Relaxed structures: amorphous In50Ge30W20 oxide

A learned potential made each cell by melting and quenching, and DFT then relaxed it at 0 K.

A cell of the glass, with its volume free (Ge10In16O65W7), relaxed in r2SCAN+rVV10:
98
Lattice="11.0039 0 0 0 11.0039 0 0 0 11.0039" pbc="T T T"
O 6.306 8.13 0.091
Ge 2.399 4.334 0.182
O 9.524 0.321 0.35
In 0.301 1.484 0.448
W 7.427 3.804 0.38
O 2.355 9.102 0.569
In 10.743 6.352 0.941
Ge 7.786 7.896 0.944
O 6.513 2.13 1.048
O 3.431 3.308 1.125
O 5.041 5.861 1.264
O 0.061 8.374 1.268
In 7.417 0.258 1.426
O 1.614 5.396 1.371
O 8.068 9.319 2.03
O 1.011 2.562 2.096
O 7.771 4.126 2.119
Ge 1.414 9.164 2.149
O 1.006 10.962 2.125
O 5.488 10.348 2.197
O 7.726 6.798 2.282
O 10.025 5.294 2.582
O 3.064 8.645 2.827
Ge 5.163 6.205 2.933
In 1.993 4.247 3.138
Ge 0.904 1.273 3.38
O 10.131 1.664 3.429
O 3.309 0.178 3.521
O 5.485 7.909 3.453
W 4.473 9.65 3.453
O 7.714 0.677 3.556
W 8.484 5.296 3.573
O 3.752 5.367 3.656
O 6.436 5.326 3.85
O 0.678 8.714 3.762
In 7.665 8.409 3.941
O 4.886 2.517 4.106
O 2.058 2.308 4.387
W 9.144 0.638 4.598
Ge 3.643 1.488 4.65
O 8.829 6.764 4.556
O 1.055 5.007 4.828
O 0.395 0.207 4.876
O 8.607 4.084 4.885
In 4.931 4.3 5.099
O 9.02 9.837 5.078
O 5.233 10.042 5.054
Ge 1.119 9.583 5.198
O 2.836 9.453 5.516
O 5.159 6.257 5.835
O 8.79 1.606 6.001
O 7.134 8.266 5.97
O 3.87 0.914 6.295
Ge 1.778 5.127 6.368
O 3.339 4.41 6.616
O 0.229 9.092 6.63
Ge 4.094 10.051 6.75
O 5.802 3.54 6.822
In 7.909 3.651 6.851
O 1.793 6.715 7.135
W 6.036 7.137 7.061
In 8.85 8.988 7.091
O 7.422 5.785 7.24
O 4.692 8.396 7.217
O 0.9 4.123 7.621
In 5.487 1.631 7.681
O 5.581 10.618 7.733
O 9.957 7.275 7.835
Ge 0.633 7.813 7.818
O 2.891 10.257 8.15
O 7.443 2.106 8.223
O 9.266 4.345 8.293
In 4.478 4.409 8.472
O 7.318 8.111 8.459
O 5.332 6.298 8.694
O 9.34 10.163 8.713
O 10.505 2.053 9.008
O 4.113 2.447 9.001
W 10.846 3.816 9.034
In 8.515 6.351 9.026
In 8.609 0.985 9.441
O 1.053 8.481 9.362
In 6.062 9.49 9.448
O 4.09 8.706 9.827
O 3.146 5.331 9.954
W 2.683 10.03 9.988
O 10.74 5.366 10.093
O 1.041 10.958 10.224
O 5.913 3.885 10.306
O 6.882 0.089 10.395
O 1.185 3.242 10.423
In 10.408 9.482 10.443
In 4.574 6.869 10.597
O 3.731 0.294 10.661
O 8.859 2.93 10.761
O 7.882 5.479 10.788
O 9.141 7.71 10.794
In 4.721 2.132 10.99

A cell of the glass, with its volume free (Ge10In18O68W7), relaxed in r2SCAN+rVV10:
103
Lattice="10.9558 0 0 0 10.9558 0 0 0 10.9558" pbc="T T T"
O 3.596 10.4 0.034
Ge 1.257 7.276 0.064
O 0.868 0.586 0.209
In 5.415 3.087 0.256
O 8.602 7.615 0.336
O 3.276 1.996 0.411
O 5.724 5.721 0.399
Ge 8.782 2.602 0.508
In 8.18 5.597 0.518
O 8.498 10.351 0.792
O 7.376 3.589 0.87
W 5.222 10.645 0.986
In 10.53 9.972 1.063
O 6.045 1.22 1.298
W 2.212 0.711 1.376
O 9.878 2.25 1.789
O 1.294 7.264 1.802
In 0.371 3.91 1.9
O 10.084 5.617 1.921
O 5.845 9.29 1.942
In 7.844 8.485 2.015
O 4.818 3.914 2.125
O 3.853 0.159 2.334
Ge 5.686 5.507 2.286
O 7.349 6.24 2.343
O 1.353 10.226 2.338
O 1.765 2.01 2.551
O 2.028 4.902 2.701
O 9.913 8.626 2.689
O 4.721 6.854 2.948
Ge 10.577 6.953 2.98
In 3.206 3.461 3.46
In 2.696 6.804 3.481
O 7.864 2.208 3.636
O 10.257 0.407 3.776
O 10.705 3.413 3.904
O 3.535 8.816 3.856
O 6.165 4.862 4.045
O 7.041 8.245 3.971
W 9.599 2.032 4.14
O 0.861 7.484 4.221
Ge 5.252 8.419 4.173
In 0.576 9.706 4.29
O 4.323 2.05 4.408
O 9.553 6.465 4.444
In 3.618 0.05 4.515
In 6.173 2.926 4.543
In 7.512 6.298 4.648
O 5.461 10.166 4.787
O 3.445 5.017 5.023
O 1.782 0.125 5.369
O 5.319 7.356 5.686
O 8.34 10.457 5.733
O 9.464 2.167 5.914
O 10.523 9.06 5.967
O 2.443 8.184 6.138
O 1.203 5.499 6.233
In 10.597 6.858 6.229
O 2.033 2.938 6.33
O 7.849 5.296 6.425
O 6.644 2.152 6.451
In 6.402 10.892 6.452
W 2.69 4.604 6.635
W 9.2 9.766 7.146
O 4.601 0.807 7.18
In 1.309 1.052 7.207
O 4.397 3.823 7.329
Ge 5.641 7.869 7.335
O 9.114 7.829 7.417
O 6.882 9.058 7.396
O 10.408 0.132 7.507
In 8.586 2.201 7.839
Ge 5.394 2.472 7.792
O 3.227 6.232 7.817
W 2.399 8.112 7.849
O 10.268 5.247 7.923
O 7.749 0.324 8.146
Ge 7.342 5.295 8.056
O 0.698 7.597 8.128
O 2.204 9.941 8.213
O 5.888 6.36 8.275
O 4.361 8.621 8.296
O 10.512 2.66 8.523
O 6.999 3.597 8.514
O 1.764 4.196 8.623
O 2.45 1.612 8.881
In 3.915 10.942 8.977
W 10.948 4.3 9.236
O 9.034 9.577 9.184
O 5.301 1.809 9.443
O 8.246 5.934 9.377
In 9.664 7.561 9.474
In 4.334 6.092 9.773
Ge 2.557 3.005 9.971
Ge 7.937 10.718 10.004
O 3.93 4.105 10.112
O 8.439 1.505 10.151
O 2.769 7.422 10.153
O 0.203 6.038 10.274
O 6.187 10.282 10.324
O 9.582 3.982 10.617
O 0.279 8.671 10.594
O 1.111 3.541 10.869

A cell of the glass, with its volume free (Ge10In16O65W7), relaxed in r2SCAN+rVV10:
98
Lattice="10.8721 0 0 0 10.8721 0 0 0 10.8721" pbc="T T T"
In 1.361 2.48 0.04
O 7.612 8.817 0.011
O 3.727 10.495 0.014
O 0.88 5.702 0.159
O 9.041 5.161 0.605
Ge 1.242 7.434 0.594
O 1.601 9.475 0.753
O 6.067 6.479 1.219
In 9.518 9.224 1.173
In 6.975 4.578 1.333
O 10.52 2.462 1.409
O 4.905 3.805 1.389
Ge 6.811 8.001 1.376
O 2.734 7.18 1.614
In 6.409 0.565 1.749
O 2.255 3.459 1.695
W 2.993 10.565 1.817
O 8.464 0.16 1.871
O 10.867 7.635 1.86
O 7.453 2.507 1.976
O 1.753 0.879 2.147
Ge 9.075 1.793 2.165
O 4.397 0.758 2.283
O 5.963 9.345 2.257
O 8.256 7.939 2.431
In 9.549 6.167 2.498
W 3.756 3.792 2.754
O 3.06 9.292 3.084
O 10.496 10.039 3.077
O 7.88 5.059 3.195
O 3.698 5.484 3.224
In 0.661 3.006 3.275
Ge 3.264 7.369 3.265
O 0.04 4.963 3.537
O 9.58 2.24 3.838
O 5.103 2.934 3.789
O 2.492 3.17 4.225
O 4.776 7.552 4.248
O 10.014 7.523 4.409
In 6.235 9.082 4.366
W 9.833 9.315 4.54
In 8.156 3.703 4.674
O 2.133 7.215 4.682
O 8.123 9.814 4.744
O 5.388 0.085 5
Ge 5.439 1.862 5.159
In 0.199 5.939 5.346
O 7.009 2.353 5.68
O 3.9 4.826 5.802
O 10.778 9.93 5.897
O 2.595 9.815 5.97
O 9.493 4.578 6.116
O 4.011 2.037 6.153
O 6.921 5.432 6.175
In 5.075 6.53 6.188
Ge 2.171 8.142 6.229
O 1.279 2.173 6.409
W 2.802 3.523 6.357
O 1.249 4.597 6.496
O 5.993 8.48 6.478
O 8.993 7.176 6.767
In 4.561 10.08 6.786
O 0.777 7.335 6.854
In 1.36 0.329 7.219
O 3.497 7.712 7.35
In 10.566 3.258 7.473
W 8.176 5.733 7.462
O 10.179 1.175 7.782
O 3.406 0.359 8.143
O 3.018 3.606 8.12
O 8.294 3.836 8.138
O 4.774 5.763 8.184
In 10.309 8.043 8.283
O 8.731 9.629 8.34
O 0.911 9.582 8.406
O 5.589 2.302 8.503
O 5.702 10.463 8.511
O 9.885 5.906 8.736
O 7.237 6.656 8.656
In 6.862 8.782 8.882
Ge 9.241 0.337 8.982
Ge 7.188 2.802 9.079
W 3.821 6.976 9.297
In 4.569 3.991 9.541
W 4.508 0.763 9.636
O 0.063 3.553 9.588
O 8.197 1.535 9.689
O 1.453 0.821 9.775
O 2.202 7.641 9.805
O 5.037 8.124 9.861
Ge 0.84 10.067 10.115
O 6.59 3.998 10.214
O 3.599 2.249 10.29
Ge 10.313 5.1 10.261
O 10.705 8.321 10.348
O 3.745 5.645 10.479
O 10.057 10.761 10.521
O 5.987 0.849 10.681

A cell of the glass, with its volume free (Ge11In18O67W6), relaxed in r2SCAN+rVV10:
102
Lattice="11.0956 0 0 0 11.0956 0 0 0 11.0956" pbc="T T T"
O 6.607 2.13 0.002
In 9.972 0.703 0.055
O 2.733 2.743 0.145
W 3.221 7.074 0.064
Ge 7.83 3.315 0.456
O 0.702 3.904 0.532
O 8.13 8.161 0.547
O 8.063 5.067 0.581
In 4.641 1.792 0.687
O 1.985 8.213 0.672
In 10.52 8.214 0.659
W 7.093 9.52 1.001
O 3.554 10.974 0.987
O 9.13 2.305 1.073
O 8.248 10.94 1.071
O 4.342 6.524 1.305
In 1.529 10.332 1.278
O 10.217 6.342 1.432
O 0.406 0.971 1.631
Ge 2.347 3.787 1.586
O 5.389 8.957 1.595
O 4.325 3.719 1.724
O 2.045 5.447 2.094
O 7.124 3.381 2.219
O 5.842 0.839 2.284
O 0.15 9.14 2.435
In 8.402 5.997 2.458
In 7.877 1.366 2.675
Ge 5.656 4.147 2.85
O 7.426 9.464 2.884
O 2.063 2.73 2.96
O 6.274 5.83 2.959
In 4.503 10.575 2.999
Ge 0.548 1.857 3.105
O 10.291 2.9 3.345
In 5.021 7.459 3.251
O 2.417 10.492 3.441
O 9.266 0.031 3.637
O 2.941 7.544 3.669
Ge 2.126 5.988 3.772
O 8.674 7.611 3.79
In 1.111 8.723 4.187
O 8.946 5.011 4.336
W 8.706 9.546 4.292
O 5.336 3.439 4.35
O 5.081 9.15 4.401
O 0.636 6.595 4.46
O 3.153 4.843 4.586
O 0.84 1.039 4.678
O 8.024 2.254 4.659
Ge 9.393 3.378 4.792
Ge 2.418 0.191 5.125
O 4.151 0.562 5.14
O 10.234 8.971 5.206
In 9.774 6.673 5.331
O 7.535 9.885 5.563
O 5.347 6.158 5.78
In 6.335 2.557 5.86
O 1.908 9.733 5.904
O 10.473 3.344 6.157
Ge 3.978 5.004 6.161
In 5.418 10.104 6.233
O 9.261 0.507 6.715
In 11.089 1.467 6.654
O 4.565 3.444 6.765
O 8.128 6.959 6.784
O 2.056 0.953 6.907
O 7.785 3.891 6.872
Ge 6.348 6.993 7.026
O 5.998 0.955 7.217
O 2.851 5.764 7.194
O 10.679 6.732 7.194
O 5.789 8.531 7.491
O 3.815 10.368 7.742
In 3.92 1.706 7.786
W 1.965 10.001 7.977
O 0.153 10.567 7.975
Ge 9.449 10.534 8.076
O 1.862 8.276 8.218
Ge 9.417 7.25 8.337
O 6.165 5.803 8.36
In 1.285 6.233 8.363
W 7.393 4.404 8.523
O 8.896 8.934 8.453
O 2.512 3.002 8.686
O 6.124 3.237 8.897
O 0.251 4.481 9.142
O 8.636 5.859 9.121
In 6.74 1.034 9.299
O 8.74 0.416 9.38
O 4.613 1.07 9.69
O 0.228 1.733 9.723
O 2.189 10.563 9.676
O 8.536 3.483 9.778
O 10.693 7.163 9.765
W 1.264 3.147 9.94
O 4.17 8.076 10.028
O 2.456 5.752 10.199
In 4.244 10.146 10.172
O 6.339 10.206 10.491
In 10.03 5.271 10.737
O 10.983 10.033 10.951

A cell of the glass, with its volume free (Ge10In16O65W7), relaxed in r2SCAN+rVV10:
98
Lattice="11.0208 0 0 0 11.0208 0 0 0 11.0208" pbc="T T T"
O 3.935 2.988 0.104
Ge 4.451 8.84 0.177
O 10.192 7.664 0.267
O 3.153 10.001 0.265
O 2.487 6.347 0.395
O 6.256 4.042 1.131
O 1.929 1.013 1.196
W 9.38 1.469 1.203
O 1.749 3.712 1.218
O 8.87 5.396 1.282
O 8.175 9.075 1.375
Ge 2.973 2.373 1.465
Ge 2.158 5.388 1.755
O 10.191 11.001 1.844
O 4.38 8.31 1.861
O 10.485 2.67 1.991
O 7.921 1.939 2.102
O 1.385 8.996 2.109
In 7.829 4.034 2.52
O 3.592 5.148 2.794
Ge 3.045 8.966 2.777
In 1.016 0.049 2.863
O 3.906 2.517 2.937
O 0.795 5.636 2.851
W 8.167 8.799 3.11
O 9.513 7.677 3.447
O 3.166 10.574 3.472
In 0.536 7.702 3.617
In 0.249 3.663 3.663
O 6.704 7.928 3.724
O 6.156 4.208 3.774
O 2.653 7.679 3.943
O 1.333 1.848 4.016
O 9.223 4.187 3.969
O 8.421 10.326 3.987
W 4.498 4.502 4.273
O 0.478 9.795 4.486
In 3.317 1.326 4.613
O 4.881 6.003 5.219
O 4.172 3.166 5.431
O 2.33 5.19 5.37
O 0.124 3.69 5.819
O 0.164 7.422 5.768
In 6.397 7.523 5.768
O 6.726 0.757 5.911
O 9.617 1.629 5.903
In 3.096 7.272 5.9
In 8.955 3.981 5.973
O 4.659 8.671 6.081
In 8.566 10.817 6.082
O 8.617 6.17 6.193
Ge 0.824 9.903 6.199
O 8.12 8.669 6.261
O 3.967 0.499 6.396
O 1.19 0.543 6.599
Ge 0.198 2.009 6.619
O 6.876 3.605 6.618
W 9.654 7.587 6.756
O 2.286 9.081 6.755
O 10.244 9.609 6.908
O 1.958 2.796 6.984
Ge 6.542 1.947 7.131
W 1.749 4.705 7.075
Ge 4.101 9.939 7.242
O 0.29 5.472 7.529
O 3.004 6.106 7.617
O 6.234 6.747 7.665
In 3.309 1.673 8.09
O 8.986 4.15 8.071
O 5.669 9.924 8.141
O 7.968 1.343 8.22
O 10.728 2.256 8.349
In 7.029 4.988 8.323
O 5.331 2.036 8.429
O 9.859 7.362 8.467
O 3.161 10.602 8.709
Ge 9.029 2.623 9
O 2.28 4.225 8.973
In 6.541 8.136 9.159
O 8.166 9.438 9.182
O 5.252 4.609 9.509
In 6.81 0.005 9.663
In 3.507 5.809 9.67
O 2.073 1.57 9.767
O 7.472 3.329 9.844
O 7.843 6.346 9.898
O 4.52 7.599 9.933
In 0.838 3.232 10.143
O 0.468 10.242 10.053
O 10.737 5.077 10.238
Ge 2.059 10.844 10.187
O 9.864 2.587 10.633
In 9.644 9.588 10.609
W 5.77 3.165 10.699
O 8.622 0.464 10.825
W 9.434 6.142 10.791
O 6.034 9.454 10.876
O 6.021 1.414 10.978

A cell of the glass, with its volume free (Ge10In18O68W7), relaxed in r2SCAN+rVV10:
103
Lattice="11.0922 0 0 0 11.0922 0 0 0 11.0922" pbc="T T T"
O 7.204 10.592 0.016
O 7.448 5.404 0.088
O 4.302 10.323 0.093
O 3.666 2.194 0.169
In 0.653 9.482 0.302
O 3.242 5.292 0.449
Ge 5.852 9.557 0.423
O 0.896 2.432 0.467
O 0.044 6.181 0.502
W 9.334 5.95 0.604
O 2.276 8.3 0.861
W 8.853 11.05 0.865
O 10.58 0.196 1.42
O 8.156 1.754 1.432
O 5.949 3.266 1.412
O 2.377 0.033 1.565
In 1.806 6.444 1.594
O 8.951 7.404 1.607
In 3.584 3.517 1.782
O 9.13 4.919 2.228
In 3.482 9.32 2.204
O 5.606 9.27 2.168
In 0.905 1.401 2.308
O 0.191 8.849 2.408
O 8.357 10.288 2.417
Ge 6.771 2.178 2.466
O 5.694 0.805 2.648
O 1.639 4.653 2.576
O 4.633 4.744 3.091
O 3.403 7.183 3.061
O 2.442 2.445 3.413
O 10.95 2.65 3.63
In 9.009 6.457 3.571
In 7.1 9.194 3.661
O 7.086 7.191 3.841
O 7.356 2.666 4.041
O 0.997 10.976 3.992
W 0.338 9.218 4.128
O 3.792 10.334 4.054
Ge 1.213 3.853 4.157
Ge 5.127 0.378 4.257
W 4.073 5.951 4.282
O 10.657 7.429 4.567
In 9.327 3.13 4.777
O 1.849 8.601 4.813
O 10.853 4.798 4.923
O 2.622 5.202 4.916
O 4.566 1.849 4.992
O 9.925 9.959 5.052
O 6.396 10.58 5.071
In 2.329 1.144 5.274
O 4.738 7.468 5.331
O 5.461 5.147 5.473
In 5.973 3.168 5.714
O 8.78 6.047 5.66
O 1.511 3 5.822
In 6.768 6.76 5.916
In 3.61 9.084 5.927
Ge 10.547 6.268 6.125
O 7.663 8.722 6.08
O 9.507 1.547 6.251
O 7.925 3.634 6.297
Ge 10.235 11.046 6.402
O 3.366 11.045 6.586
O 0.814 0.153 6.768
O 1.179 6.041 6.921
O 10.565 7.737 7.295
W 6.884 9.823 7.316
O 5.211 9.321 7.404
O 6.992 0.521 7.573
O 5.159 2.756 7.618
In 0.982 3.952 7.608
O 10.107 4.99 7.569
O 2.414 8.589 7.62
Ge 8.386 4.648 7.67
O 9.352 10.496 7.838
O 7.221 5.96 7.863
Ge 1.141 7.475 8.131
In 2.173 10.613 8.241
In 8.73 1.523 8.308
O 2.839 3.887 8.742
O 10.992 2.584 8.772
O 7.428 8.886 8.786
O 8.011 3.411 8.871
O 4.653 6.424 8.966
In 9.555 8.658 9.016
O 3.634 0.936 9.193
W 4.746 2.438 9.31
O 1.929 6.319 9.344
O 0.513 8.57 9.44
W 3.449 5.379 9.703
In 6.8 6.791 9.744
O 6.236 1.79 9.984
O 4.984 4.128 10.042
O 9.006 6.886 10.005
O 1.615 10.946 10.191
O 9.336 1.314 10.369
Ge 10.644 2.625 10.511
O 5.714 7.985 10.902
O 9.637 9.683 10.916
Ge 3.064 0.524 11.047
In 7.478 3.362 10.97
O 9.607 3.988 10.958
